Relaxed crystal structures

AlMo3N5 (P4/nmm), relaxed in r2SCAN:
{"group": "P4/nmm", "origin": 2, "cell": {"a": 4.03, "c": 12.786}, "sites": [["Al", "2a", 0.75, 0.25, 0], ["Mo", "2c", 0.25, 0.25, 0.1761], ["Mo", "4f", 0.75, 0.25, 0.3196], ["N", "2c", 0.25, 0.25, 0.0112], ["N", "2c", 0.25, 0.25, 0.3651], ["N", "2c", 0.25, 0.25, 0.6357], ["N", "4f", 0.75, 0.25, 0.1682]]}

AlMo3N5 (Cmcm), relaxed in r2SCAN:
{"group": "Cmcm", "cell": {"a": 14.435, "b": 4.924, "c": 10.204}, "sites": [["Mo", "4a", 0, 0, 0], ["Al", "8e", 0.2025, 0, 0], ["Mo", "4c", 0, 0.3459, 0.25], ["Mo", "8g", 0.1977, 0.3473, 0.25], ["Mo", "8g", 0.3979, 0.334, 0.25], ["N", "8f", 0, 0.6754, 0.1271], ["N", "16h", 0.2064, 0.6835, 0.1205], ["N", "16h", 0.397, 0.6627, 0.1228]]}

AlMo3N5 (Pmc21), relaxed in r2SCAN:
{"group": "Pmc2_1", "cell": {"a": 12.925, "b": 5.7, "c": 4.95}, "sites": [["Mo", "2a", 0, 0.1328, 0.3333], ["Mo", "2a", 0, 0.6212, 0.3133], ["N", "4c", 0.1016, 0.1103, 0.6697], ["N", "4c", 0.0949, 0.6329, 0.6475], ["Al", "4c", 0.1908, 0.1507, -0.0078], ["N", "4c", 0.2915, 0.1137, 0.321], ["N", "4c", 0.2965, 0.6347, 0.3385], ["Mo", "4c", 0.3921, 0.1267, 0.6597], ["Mo", "4c", 0.3893, 0.6231, 0.6684], ["N", "2b", 0.5, 0.1255, 0.3244], ["N", "2b", 0.5, 0.626, 0.3368]]}

AlMo3N5 (P-31m), relaxed in r2SCAN:
{"group": "P-31m", "cell": {"a": 4.956, "c": 25.823}, "sites": [["Al", "2c", "1/3", "2/3", 0], ["N", "6k", 0.6477, 0, 0.047], ["Mo", "6k", 0.325, 0, 0.0975], ["N", "6k", 0.6475, 0, 0.148], ["Al", "4h", "1/3", "2/3", 0.1949], ["N", "6k", 0.35, 0, 0.2418], ["Mo", "6k", 0.6715, 0, 0.2924], ["N", "6k", 0.3361, 0, 0.345], ["Mo", "6k", 0.6667, 0, 0.4035], ["N", "6k", 0.3339, 0, 0.4465]]}

AlMo3N5 (C2/m), relaxed in r2SCAN:
{"group": "C2/m", "cell": {"a": 4.9, "b": 14.383, "c": 10.292, "beta": 90.86}, "sites": [["Al", "2a", 0, 0, 0], ["Mo", "4g", 0, 0.2074, 0], ["Al", "2c", 0, 0, 0.5], ["Al", "4h", 0, 0.1989, 0.5], ["Mo", "4i", 0.3385, 0, 0.2531], ["Mo", "8j", 0.3299, 0.196, 0.2559], ["Mo", "8j", 0.3264, 0.4011, 0.2534], ["N", "4i", 0.6815, 0, 0.1296], ["N", "8j", 0.6584, 0.2013, 0.1308], ["N", "8j", 0.6507, 0.4018, 0.1256], ["N", "4i", 0.6828, 0, 0.3747], ["N", "8j", 0.6722, 0.2063, 0.3823], ["N", "8j", 0.6533, 0.4008, 0.3817]]}

AlMo3N5 (C2221), relaxed in r2SCAN:
{"group": "C222_1", "cell": {"a": 14.435, "b": 4.932, "c": 10.183}, "sites": [["Mo", "4a", 0.3989, 0, 0], ["Al", "4a", 0.1955, 0, 0], ["Al", "4a", 0.6018, 0, 0], ["Mo", "4b", 0, 0.334, 0.25], ["Mo", "8c", 0.2021, 0.3411, 0.2488], ["Mo", "8c", 0.401, 0.3453, 0.2448], ["N", "8c", 0.3984, 0.6779, 0.1273], ["N", "8c", 0.6052, 0.6797, 0.1209], ["N", "8c", 0.1936, 0.6835, 0.1219], ["N", "8c", 0.7964, 0.6651, 0.1212], ["N", "8c", 0.0045, 0.6613, 0.1227]]}

AlMo3N5 (Pmn21), relaxed in r2SCAN:
{"group": "Pmn2_1", "cell": {"a": 2.868, "b": 12.888, "c": 4.949}, "sites": [["Mo", "2a", 0, 0.0096, 0.3333], ["N", "2a", 0, 0.0892, 0.6842], ["N", "2a", 0, 0.8953, 0.6398], ["Al", "2a", 0, 0.1909, -0.0262], ["N", "2a", 0, 0.2989, 0.2626], ["N", "2a", 0, 0.7109, 0.2977], ["Mo", "2a", 0, 0.3839, 0.6084], ["Mo", "2a", 0, 0.6033, 0.6137], ["N", "2a", 0, 0.5043, 0.2756]]}

AlMo3N5 (Pca21), relaxed in r2SCAN:
{"group": "Pca2_1", "cell": {"a": 5.698, "b": 12.915, "c": 4.956}, "sites": [["Mo", "4a", 0.1263, -0.0033, 0.325], ["N", "4a", 0.1387, 0.1021, 0.6666], ["N", "4a", 0.6156, 0.0941, 0.656], ["Al", "4a", 0.1024, 0.1904, -0.0033], ["N", "4a", 0.1364, 0.2918, 0.3287], ["N", "4a", 0.6148, 0.2959, 0.3454], ["Mo", "4a", 0.1237, 0.3927, 0.6679], ["Mo", "4a", 0.6267, 0.3886, 0.6748], ["N", "4a", 0.1241, 0.5003, 0.3374]]}

AlMo3N5 (Pmm2), relaxed in r2SCAN:
{"group": "Pmm2", "cell": {"a": 2.875, "b": 12.893, "c": 4.905}, "sites": [["Mo", "1a", 0, 0, 0.34], ["Mo", "1c", 0.5, 0, 0.8251], ["N", "2g", 0, 0.0962, 0.6762], ["N", "2h", 0.5, 0.1012, 0.1539], ["Al", "2g", 0, 0.1903, -0.0055], ["N", "2g", 0, 0.2967, 0.2925], ["N", "2h", 0.5, 0.2901, 0.8233], ["Mo", "2g", 0, 0.3863, 0.6379], ["Mo", "2h", 0.5, 0.3941, 0.1426], ["N", "1b", 0, 0.5, 0.3122], ["N", "1d", 0.5, 0.5, 0.8015]]}

AlMo3N5 (Cmc21), relaxed in r2SCAN:
{"group": "Cmc2_1", "cell": {"a": 2.87, "b": 24.692, "c": 10.34}, "sites": [["Mo", "4a", 0, 0.1992, 0], ["Al", "4a", 0, 0.0078, -0.0025], ["Al", "4a", 0, 0.3943, 0.0014], ["Mo", "4a", 0, 0.0696, 0.2447], ["Mo", "4a", 0, 0.2718, 0.2459], ["Mo", "4a", 0, 0.4703, 0.2428], ["Mo", "4a", 0, 0.6701, 0.2645], ["Mo", "4a", 0, 0.8725, 0.2552], ["N", "4a", 0, 0.139, 0.14], ["N", "4a", 0, 0.3411, 0.1334], ["N", "4a", 0, 0.5345, 0.1146], ["N", "4a", 0, 0.7347, 0.1285], ["N", "4a", 0, 0.9365, 0.1093], ["N", "4a", 0, 0.1312, 0.385], ["N", "4a", 0, 0.3379, 0.3773], ["N", "4a", 0, 0.535, 0.3789], ["N", "4a", 0, 0.7396, 0.3712], ["N", "4a", 0, 0.9406, 0.3645]]}

AlMo3N5 (P21), no spin, relaxed in r2SCAN:
{"group": "P2_1", "cell": {"a": 5.721, "b": 10.329, "c": 12.445, "beta": 96.56}, "sites": [["Mo", "2a", 0.1289, 0, 0.3984], ["Mo", "2a", 0.5679, 0.0006, 0.3992], ["Al", "2a", 0.0043, -0.0044, 0.015], ["Al", "2a", 0.5043, -0.0044, 0.0152], ["Al", "2a", 0.1965, 0, 0.7876], ["Al", "2a", 0.6971, -0.0003, 0.7894], ["Mo", "2a", 0.0359, 0.2429, 0.1391], ["Mo", "2a", 0.5351, 0.243, 0.139], ["Mo", "2a", 0.1354, 0.2465, 0.5439], ["Mo", "2a", 0.6403, 0.242, 0.5447], ["Mo", "2a", 0.2359, 0.2415, 0.9405], ["Mo", "2a", 0.7357, 0.2413, 0.9402], ["Mo", "2a", 0.3369, 0.2654, 0.3407], ["Mo", "2a", 0.8356, 0.2595, 0.3402], ["Mo", "2a", 0.4358, 0.2543, 0.7446], ["Mo", "2a", 0.9394, 0.2541, 0.7452], ["N", "2a", 0.0752, 0.1372, 0.2772], ["N", "2a", 0.5661, 0.1366, 0.2764], ["N", "2a", 0.1712, 0.1328, 0.6813], ["N", "2a", 0.6729, 0.1312, 0.6834], ["N", "2a", 0.2678, 0.1131, 0.0687], ["N", "2a", 0.7678, 0.1131, 0.0686], ["N", "2a", 0.3679, 0.1313, 0.4717], ["N", "2a", 0.8681, 0.1217, 0.467], ["N", "2a", 0.468, 0.1079, 0.8725], ["N", "2a", 0.9698, 0.1078, 0.8728], ["N", "2a", 0.0656, 0.3829, 0.2625], ["N", "2a", 0.5672, 0.383, 0.2624], ["N", "2a", 0.1683, 0.3797, 0.6713], ["N", "2a", 0.6717, 0.3725, 0.6771], ["N", "2a", 0.2681, 0.3781, 0.0698], ["N", "2a", 0.7681, 0.3772, 0.0697], ["N", "2a", 0.3754, 0.3721, 0.4798], ["N", "2a", 0.8674, 0.3693, 0.4783], ["N", "2a", 0.4705, 0.3633, 0.8809], ["N", "2a", 0.9717, 0.3634, 0.8812]]}

AlMo3N5 (P-1), relaxed in r2SCAN:
{"group": "P-1", "cell": {"a": 5.736, "b": 11.777, "c": 12.433, "alpha": 112.57, "beta": 96.62, "gamma": 104.08}, "sites": [["Al", "2i", 0.1511, 0.4967, 0.1092], ["Al", "2i", 0.1547, 0.0012, 0.1163], ["Al", "2i", 0.3452, 0.9987, 0.8835], ["Al", "2i", 0.3488, 0.5028, 0.8899], ["Mo", "2i", 0.0381, 0.7542, 0.141], ["Mo", "2i", 0.0662, 0.2571, 0.2581], ["Mo", "2i", 0.1373, 0.7539, 0.5445], ["Mo", "2i", 0.1716, 0.2627, 0.6658], ["Mo", "2i", 0.2386, 0.7554, 0.9422], ["Mo", "2i", 0.2616, 0.2444, 0.0581], ["Mo", "2i", 0.2726, 0.0003, 0.4999], ["Mo", "2i", 0.2749, 0.4995, 0.5001], ["Mo", "2i", 0.3243, 0.7328, 0.3328], ["Mo", "2i", 0.3608, 0.2479, 0.4554], ["Mo", "2i", 0.4306, 0.7427, 0.7414], ["Mo", "2i", 0.4629, 0.246, 0.8588], ["N", "2i", 0.0164, 0.3864, 0.7924], ["N", "2i", 0.0512, 0.888, 0.9256], ["N", "2i", 0.0582, 0.1246, 0.4824], ["N", "2i", 0.0886, 0.619, 0.6177], ["N", "2i", 0.0985, 0.3665, 0.1649], ["N", "2i", 0.1395, 0.8602, 0.3211], ["N", "2i", 0.1531, 0.1169, 0.8783], ["N", "2i", 0.1889, 0.618, 0.0185], ["N", "2i", 0.2006, 0.3699, 0.5705], ["N", "2i", 0.2392, 0.865, 0.7264], ["N", "2i", 0.2599, 0.135, 0.2725], ["N", "2i", 0.2953, 0.6276, 0.4301], ["N", "2i", 0.311, 0.3817, 0.9815], ["N", "2i", 0.3473, 0.8831, 0.1217], ["N", "2i", 0.3679, 0.1401, 0.6786], ["N", "2i", 0.4, 0.6335, 0.8349], ["N", "2i", 0.4062, 0.3781, 0.3727], ["N", "2i", 0.4392, 0.8672, 0.5178], ["N", "2i", 0.4502, 0.1122, 0.0748], ["N", "2i", 0.4843, 0.6132, 0.2078]]}

AlMo3N5 (P21), relaxed in r2SCAN:
{"group": "P2_1", "cell": {"a": 5.732, "b": 10.337, "c": 12.437, "beta": 96.61}, "sites": [["Mo", "2a", 0.1187, 0, 0.3983], ["Mo", "2a", 0.5631, -0.0012, 0.3982], ["Al", "2a", 0.0041, -0.0043, 0.0153], ["Al", "2a", 0.504, -0.0045, 0.0153], ["Al", "2a", 0.197, -0.0005, 0.7881], ["Al", "2a", 0.6974, -0.0003, 0.7891], ["Mo", "2a", 0.0352, 0.2431, 0.139], ["Mo", "2a", 0.5351, 0.2428, 0.1392], ["Mo", "2a", 0.1341, 0.2433, 0.5438], ["Mo", "2a", 0.6381, 0.2437, 0.5446], ["Mo", "2a", 0.2354, 0.2413, 0.9406], ["Mo", "2a", 0.7351, 0.2411, 0.9403], ["Mo", "2a", 0.3354, 0.2647, 0.3406], ["Mo", "2a", 0.8351, 0.2599, 0.3401], ["Mo", "2a", 0.4355, 0.2532, 0.7448], ["Mo", "2a", 0.939, 0.254, 0.7451], ["N", "2a", 0.0737, 0.139, 0.2772], ["N", "2a", 0.5671, 0.1374, 0.2779], ["N", "2a", 0.1702, 0.1317, 0.6816], ["N", "2a", 0.6723, 0.1313, 0.683], ["N", "2a", 0.2675, 0.1129, 0.069], ["N", "2a", 0.7674, 0.113, 0.0688], ["N", "2a", 0.3697, 0.1294, 0.4722], ["N", "2a", 0.866, 0.1213, 0.4668], ["N", "2a", 0.4677, 0.1074, 0.8728], ["N", "2a", 0.969, 0.1077, 0.873], ["N", "2a", 0.0651, 0.383, 0.2624], ["N", "2a", 0.5664, 0.383, 0.2627], ["N", "2a", 0.1683, 0.3772, 0.6711], ["N", "2a", 0.6696, 0.374, 0.6787], ["N", "2a", 0.268, 0.3777, 0.0699], ["N", "2a", 0.7676, 0.3771, 0.0697], ["N", "2a", 0.3702, 0.3706, 0.4809], ["N", "2a", 0.8697, 0.3662, 0.4789], ["N", "2a", 0.4698, 0.3629, 0.881], ["N", "2a", 0.9713, 0.363, 0.8812]]}

AlMo3N5 (P2/c), relaxed in r2SCAN:
{"group": "P2/c", "cell": {"a": 10.535, "b": 14.254, "c": 4.934, "beta": 99.44}, "sites": [["Al", "2e", 0, 0.0511, 0.25], ["Al", "2e", 0, 0.2563, 0.25], ["Al", "2e", 0, 0.6328, 0.25], ["Al", "2f", 0.5, 0.5484, 0.25], ["Mo", "2f", 0.5, 0.1427, 0.25], ["Mo", "2f", 0.5, 0.7578, 0.25], ["Mo", "4g", 0.237, 0.1508, 0.1598], ["Mo", "4g", 0.2385, 0.2495, 0.6675], ["Mo", "4g", 0.2446, 0.0504, 0.6741], ["Mo", "4g", 0.2447, 0.4509, 0.6577], ["Mo", "4g", 0.255, 0.3517, 0.1699], ["N", "4g", 0.1161, 0.0447, 0.9648], ["N", "4g", 0.1142, 0.1509, 0.4425], ["N", "4g", 0.1183, 0.2591, 0.9676], ["N", "4g", 0.1187, 0.3479, 0.4617], ["N", "4g", 0.1304, 0.447, 0.9501], ["N", "4g", 0.3629, 0.0522, 0.051], ["N", "4g", 0.3631, 0.1487, 0.5374], ["N", "4g", 0.3679, 0.248, 0.0397], ["N", "4g", 0.3724, 0.3482, 0.5561], ["N", "4g", 0.378, 0.4541, 0.03]]}

AlMo3N5 (C2/m), relaxed in r2SCAN:
{"group": "C2/m", "cell": {"a": 4.918, "b": 14.333, "c": 10.486, "beta": 98.42}, "sites": [["Al", "2a", 0, 0, 0], ["Mo", "4g", 0, 0.2046, 0], ["Al", "2d", 0, 0.5, 0.5], ["Al", "4h", 0, 0.3029, 0.5], ["Mo", "4i", 0.0777, 0, 0.264], ["Mo", "8j", 0.0795, 0.1975, 0.2615], ["Mo", "8j", 0.0819, 0.401, 0.2478], ["N", "4i", 0.7295, 0, 0.1305], ["N", "8j", 0.7093, 0.2019, 0.1337], ["N", "8j", 0.6964, 0.4007, 0.1299], ["N", "4i", 0.7667, 0, 0.3725], ["N", "8j", 0.7792, 0.2045, 0.3834], ["N", "8j", 0.8071, 0.4002, 0.3829]]}
